Relaxed crystal structures

PCl7 (P-421m), relaxed in r2SCAN+D4:
{"group": "P-42_1m", "cell": {"a": 9.186, "c": 5.644}, "sites": [["P", "2a", 0, 0, 0], ["Cl", "2c", 0, 0.5, 0.3423], ["Cl", "4e", 0.177, 0.677, 0.3433], ["Cl", "8f", 0.0746, 0.8469, 0.7921]]}

PCl4 (Cm), relaxed in r2SCAN+D4:
{"group": "Cm", "cell": {"a": 13.411, "b": 7.599, "c": 6.228, "beta": 112.69}, "sites": [["P", "2a", 0, 0, 0], ["P", "2a", 0.3987, 0, 0.209], ["Cl", "2a", 0.0599, 0, 0.3438], ["Cl", "2a", 0.8407, 0, 0.8743], ["Cl", "4b", 0.0498, 0.2125, 0.8887], ["Cl", "2a", 0.6044, 0, 0.6511], ["Cl", "2a", 0.2903, 0, 0.8587], ["Cl", "4b", 0.3346, 0.2068, 0.3304]]}

PCl4 (Cm), relaxed in r2SCAN+rVV10:
{"group": "Cm", "cell": {"a": 13.529, "b": 7.208, "c": 6.123, "beta": 111.87}, "sites": [["P", "2a", 0, 0, 0], ["P", "2a", 0.388, 0, 0.2064], ["Cl", "2a", 0.0562, 0, 0.347], ["Cl", "2a", 0.8429, 0, 0.8679], ["Cl", "4b", 0.0512, 0.2222, 0.8859], ["Cl", "2a", 0.6135, 0, 0.6189], ["Cl", "2a", 0.2823, 0, 0.8552], ["Cl", "4b", 0.3258, 0.2176, 0.3357]]}

P2ICl7 (Cm), relaxed in r2SCAN+D4:
{"group": "Cm", "cell": {"a": 13.587, "b": 7.876, "c": 6.883, "beta": 117.38}, "sites": [["P", "2a", 0, 0, 0], ["P", "2a", 0.4243, 0, 0.2672], ["Cl", "2a", 0.0724, 0, 0.3231], ["Cl", "2a", 0.8383, 0, 0.8833], ["Cl", "4b", 0.0451, 0.2037, 0.8977], ["Cl", "2a", 0.5874, 0, 0.6753], ["I", "2a", 0.2976, 0, 0.8398], ["Cl", "4b", 0.3483, 0.2022, 0.3366]]}

P2BrCl7 (Cm), relaxed in r2SCAN+D4:
{"group": "Cm", "cell": {"a": 13.364, "b": 7.755, "c": 6.437, "beta": 114.08}, "sites": [["P", "2a", 0, 0, 0], ["P", "2a", 0.4114, 0, 0.2277], ["Cl", "2a", 0.0647, 0, 0.3361], ["Cl", "2a", 0.839, 0, 0.8791], ["Cl", "4b", 0.0482, 0.2081, 0.8917], ["Cl", "2a", 0.5967, 0, 0.6628], ["Br", "2a", 0.2964, 0, 0.8436], ["Cl", "4b", 0.3417, 0.2035, 0.3288]]}

P2BrCl7 (Cm), relaxed in r2SCAN+rVV10:
{"group": "Cm", "cell": {"a": 13.271, "b": 7.582, "c": 6.341, "beta": 112.98}, "sites": [["P", "2a", 0, 0, 0], ["P", "2a", 0.4077, 0, 0.2198], ["Cl", "2a", 0.0626, 0, 0.3383], ["Cl", "2a", 0.8391, 0, 0.8764], ["Cl", "4b", 0.0493, 0.2124, 0.8891], ["Cl", "2a", 0.5987, 0, 0.6415], ["Br", "2a", 0.292, 0, 0.836], ["Cl", "4b", 0.3388, 0.2078, 0.329]]}

PBrCl3 (Cm), relaxed in r2SCAN+D4:
{"group": "Cm", "cell": {"a": 13.852, "b": 7.594, "c": 6.333, "beta": 112.1}, "sites": [["P", "2a", 0, 0, 0], ["P", "2a", 0.3951, 0, 0.2064], ["Cl", "2a", 0.0564, 0, 0.3369], ["Cl", "2a", 0.8461, 0, 0.8758], ["Cl", "4b", 0.0493, 0.212, 0.8893], ["Br", "2a", 0.6103, 0, 0.6315], ["Br", "2a", 0.2851, 0, 0.8324], ["Cl", "4b", 0.3334, 0.2075, 0.3262]]}

P2IBrCl6 (Cm), relaxed in r2SCAN+D4:
{"group": "Cm", "cell": {"a": 13.859, "b": 7.881, "c": 6.702, "beta": 114.1}, "sites": [["P", "2a", 0, 0, 0], ["P", "2a", 0.4107, 0, 0.2308], ["Cl", "2a", 0.0628, 0, 0.3237], ["Cl", "2a", 0.8444, 0, 0.886], ["Cl", "4b", 0.0469, 0.2048, 0.8948], ["Br", "2a", 0.6014, 0, 0.6658], ["I", "2a", 0.2938, 0, 0.8218], ["Cl", "4b", 0.3432, 0.2015, 0.3254]]}

(PCl3)(PIBr2Cl2) (Cm), relaxed in r2SCAN+D4:
{"group": "Cm", "cell": {"a": 14.078, "b": 7.667, "c": 7.179, "beta": 114.33}, "sites": [["P", "2a", 0, 0, 0], ["P", "2a", 0.4319, 0, 0.2621], ["Br", "2a", 0.1646, 0, 0.4927], ["Cl", "2a", 0.8622, 0, 0.7357], ["Cl", "4b", 0.0755, 0.2066, 0.9395], ["Br", "2a", 0.6025, 0, 0.4005], ["I", "2a", 0.3141, 0, 0.8711], ["Cl", "4b", 0.3941, 0.2071, 0.3903]]}

(PCl3)(PIBr2Cl2) (Cm), relaxed in r2SCAN+D4:
{"group": "Cm", "cell": {"a": 11.904, "b": 9.454, "c": 6.382, "beta": 103.38}, "sites": [["P", "2a", -0.0385, 0, -0.2317], ["P", "2a", 0.5, 0, 0], ["Br", "2a", 0.2008, 0, 0.2476], ["Cl", "2a", 0.8303, 0, 0.4927], ["Cl", "4b", 0.058, 0.1666, 0.7024], ["Br", "2a", 0.6761, 0, 0.9451], ["I", "2a", 0.3461, 0, 0.6339], ["Cl", "4b", 0.4989, 0.168, 0.193]]}

P2BrCl7 (Cm), relaxed in r2SCAN+D4:
{"group": "Cm", "cell": {"a": 14.089, "b": 7.237, "c": 6.114, "beta": 110.86}, "sites": [["P", "2a", 0, 0, 0], ["P", "2a", 0.3761, 0, 0.2059], ["Cl", "2a", 0.0511, 0, 0.3453], ["Cl", "2a", 0.8495, 0, 0.8696], ["Cl", "4b", 0.0509, 0.2209, 0.8854], ["Br", "2a", 0.6247, 0, 0.6075], ["Cl", "2a", 0.2791, 0, 0.859], ["Cl", "4b", 0.3167, 0.2174, 0.3354]]}

P2BrCl7 (P1), relaxed in r2SCAN+D4:
{"group": "P1", "cell": {"a": 6.826, "b": 7.208, "c": 7.799, "alpha": 91.54, "beta": 77.42, "gamma": 124.3}, "sites": [["P", "1a", 0, 0, 0], ["P", "1a", 0.2241, 0.6529, 0.6158], ["Cl", "1a", 0.352, 0.1149, -0.1124], ["Cl", "1a", -0.0977, 0.2208, 0.0064], ["Cl", "1a", 0.7513, 0.6701, 0.1007], ["Cl", "1a", 0.0829, 0.0819, 0.2504], ["Cl", "1a", -0.0892, -0.0831, 0.749], ["Cl", "1a", 0.4103, 0.5043, 0.5601], ["Cl", "1a", 0.4101, 0.9046, 0.4065], ["Br", "1a", 0.8841, 0.4046, 0.5283]]}

P2BrCl7 (Cm), relaxed in r2SCAN+D4:
{"group": "Cm", "cell": {"a": 13.862, "b": 7.5, "c": 6.141, "beta": 111.37}, "sites": [["P", "2a", 0, 0, 0], ["P", "2a", 0.3889, 0, 0.2137], ["Cl", "2a", 0.0566, 0, 0.3478], ["Br", "2a", 0.8294, 0, 0.8424], ["Cl", "4b", 0.0569, 0.213, 0.8967], ["Cl", "2a", 0.6265, 0, 0.6249], ["Cl", "2a", 0.2896, 0, 0.8667], ["Cl", "4b", 0.3289, 0.2094, 0.3422]]}
